Relaxed surfaces of CrLiMg4F12 (P21212)

Miller indices refer to the conventional cell with roughly a = 13.9 Å, b = 4.6 Å, c = 6.1 Å. A slab's termination, or an adsorbate's site, needn't be the most stable one. Unless it was free, the lattice is the bulk crystal's, which may come from another functional.

A (310) slab with H2O added as an adsorbate (Cr6F72H2Li6Mg24O, net moment 18 μB), relaxed in r2SCAN with the first 66 atoms held:
111
Lattice="6.0842 0 0 0 19.5542 0 0 0 23.5074" pbc="T T F"
F 0.767 0.079 5.929
F 3.804 13.053 5.932
F 3.799 19.546 5.941
F 0.608 6.557 5.974
F 3.945 6.557 5.983
F 0.764 12.983 6.045
Li 2.274 6.527 6.851
F 2.275 4.492 7.017
Mg 2.28 0.026 7.079
Mg 5.327 0.042 7.06
F 5.314 2.108 7.063
F 5.325 4.56 7.119
F 2.277 8.554 7.076
F 5.325 10.937 7.121
Mg 2.327 13.025 7.123
Mg 5.284 13.002 7.115
F 2.175 17.534 7.123
F 5.431 17.535 7.111
F 2.29 2.042 7.182
Cr 5.323 6.526 7.205
F 5.324 8.493 7.219
F 2.279 11.01 7.198
F 2.173 15.062 7.17
F 5.436 15.058 7.165
Mg 0.785 3.294 7.302
Mg 3.775 3.31 7.307
Mg 3.772 9.75 7.336
Cr 0.759 16.302 7.257
Mg 0.788 9.748 7.375
Li 3.805 16.292 7.366
F 0.749 0.044 8.483
F 3.816 0.023 8.476
F 3.814 13.008 8.484
F 0.632 6.492 8.565
F 3.94 6.495 8.575
F 0.752 12.987 8.585
F 0.762 16.339 9.12
F 0.651 3.31 9.225
F 3.913 3.312 9.227
F 3.801 16.284 9.204
F 0.756 9.739 9.306
F 3.808 9.782 9.251
F 5.324 1.358 10.423
Mg 5.29 16.328 10.447
F 5.331 18.295 10.428
Mg 0.794 0.034 10.468
Mg 3.774 0.024 10.456
F 2.287 1.306 10.481
Li 2.284 3.265 10.504
Cr 5.325 3.265 10.504
F 2.287 5.224 10.526
Mg 0.794 6.496 10.54
F 2.279 7.828 10.534
F 2.158 11.742 10.544
F 5.443 11.731 10.543
Cr 0.752 13.042 10.504
Li 3.805 13.042 10.504
F 2.158 14.343 10.463
F 5.443 14.353 10.464
Mg 2.317 16.302 10.455
F 2.279 18.257 10.473
F 5.324 5.172 10.584
Mg 3.774 6.506 10.551
F 5.331 7.79 10.579
Mg 2.317 9.783 10.553
Mg 5.29 9.757 10.56
F 0.756 16.35 11.702
F 0.651 3.23 11.79
F 3.921 3.24 11.799
F 3.8 9.828 11.775
F 3.808 16.306 11.758
F 0.764 9.806 11.865
F 0.63 0.043 12.444
F 3.937 0.027 12.436
F 0.754 13.088 12.428
F 0.75 6.377 12.547
F 3.818 6.4 12.525
F 3.812 13.051 12.537
Li 3.817 9.814 13.581
Mg 0.789 16.303 13.631
Mg 0.788 3.209 13.707
Mg 3.782 3.241 13.719
F 2.223 8.493 13.666
F 5.388 8.487 13.676
Mg 3.773 16.302 13.671
Cr 0.756 9.719 13.789
F 2.28 15.048 13.811
F 5.327 17.581 13.797
Cr 5.322 19.548 13.802
F 5.318 1.972 13.886
F 2.266 4.496 13.937
Mg 2.295 6.516 13.881
Mg 5.317 6.501 13.906
F 2.183 10.974 13.912
F 5.425 10.987 13.862
Mg 2.324 13.013 13.89
Mg 5.285 13.027 13.902
F 5.325 15.127 13.891
F 2.277 17.507 13.94
F 2.294 2.04 13.972
F 5.344 4.432 14.028
Li 2.281 19.529 14.137
F 0.764 13.088 14.978
F 0.614 19.542 15.028
F 3.946 19.524 15.027
F 3.799 6.569 15.061
F 0.769 6.718 15.117
F 3.801 13.019 15.092
O 0.7 9.267 15.749
H 0.769 8.274 15.758
H 1.396 9.633 16.306

A (310) slab with H2O added as an adsorbate (Cr6F72H2Li6Mg24O, net moment 18 μB), relaxed in r2SCAN with the first 66 atoms held:
111
Lattice="6.0842 0 0 0 19.5542 0 0 0 23.5074" pbc="T T F"
F 0.767 0.079 5.929
F 3.804 13.053 5.932
F 3.799 19.546 5.941
F 0.608 6.557 5.974
F 3.945 6.557 5.983
F 0.764 12.983 6.045
Li 2.274 6.527 6.851
F 2.275 4.492 7.017
Mg 2.28 0.026 7.079
Mg 5.327 0.042 7.06
F 5.314 2.108 7.063
F 5.325 4.56 7.119
F 2.277 8.554 7.076
F 5.325 10.937 7.121
Mg 2.327 13.025 7.123
Mg 5.284 13.002 7.115
F 2.175 17.534 7.123
F 5.431 17.535 7.111
F 2.29 2.042 7.182
Cr 5.323 6.526 7.205
F 5.324 8.493 7.219
F 2.279 11.01 7.198
F 2.173 15.062 7.17
F 5.436 15.058 7.165
Mg 0.785 3.294 7.302
Mg 3.775 3.31 7.307
Mg 3.772 9.75 7.336
Cr 0.759 16.302 7.257
Mg 0.788 9.748 7.375
Li 3.805 16.292 7.366
F 0.749 0.044 8.483
F 3.816 0.023 8.476
F 3.814 13.008 8.484
F 0.632 6.492 8.565
F 3.94 6.495 8.575
F 0.752 12.987 8.585
F 0.762 16.339 9.12
F 0.651 3.31 9.225
F 3.913 3.312 9.227
F 3.801 16.284 9.204
F 0.756 9.739 9.306
F 3.808 9.782 9.251
F 5.324 1.358 10.423
Mg 5.29 16.328 10.447
F 5.331 18.295 10.428
Mg 0.794 0.034 10.468
Mg 3.774 0.024 10.456
F 2.287 1.306 10.481
Li 2.284 3.265 10.504
Cr 5.325 3.265 10.504
F 2.287 5.224 10.526
Mg 0.794 6.496 10.54
F 2.279 7.828 10.534
F 2.158 11.742 10.544
F 5.443 11.731 10.543
Cr 0.752 13.042 10.504
Li 3.805 13.042 10.504
F 2.158 14.343 10.463
F 5.443 14.353 10.464
Mg 2.317 16.302 10.455
F 2.279 18.257 10.473
F 5.324 5.172 10.584
Mg 3.774 6.506 10.551
F 5.331 7.79 10.579
Mg 2.317 9.783 10.553
Mg 5.29 9.757 10.56
F 0.758 16.373 11.65
F 0.65 3.225 11.785
F 3.913 3.224 11.782
F 3.801 9.805 11.807
F 3.805 16.319 11.777
F 0.762 9.772 11.901
F 0.632 0.061 12.446
F 3.94 0.055 12.435
F 0.757 13.022 12.422
F 0.749 6.488 12.526
F 3.815 6.508 12.533
F 3.812 12.966 12.545
Li 3.806 9.775 13.638
F 2.234 15.043 13.649
Mg 0.784 16.343 13.558
Mg 0.782 3.222 13.706
Mg 3.774 3.213 13.699
F 5.376 15.094 13.678
F 2.286 4.488 13.835
Cr 0.76 9.79 13.765
Mg 2.314 13.075 13.85
Mg 5.307 13.098 13.849
Mg 3.775 16.32 13.768
F 5.343 17.593 13.759
Cr 5.323 19.548 13.803
F 5.318 1.969 13.904
Mg 2.279 6.502 13.925
Mg 5.327 6.485 13.944
F 2.174 8.556 13.874
F 5.433 8.556 13.885
F 2.18 11.029 13.912
F 5.432 11.034 13.914
F 2.248 17.53 13.915
F 2.276 2.037 13.998
F 5.314 4.423 13.951
Li 2.27 19.527 14.13
F 0.768 13.126 14.971
F 0.608 19.533 15.038
F 3.941 19.5 15.025
F 0.766 6.473 15.081
F 3.798 6.558 15.065
F 3.812 13.246 15.095
H 3.857 14.845 15.826
O 3.923 15.824 15.778
H 3.406 16.2 16.493
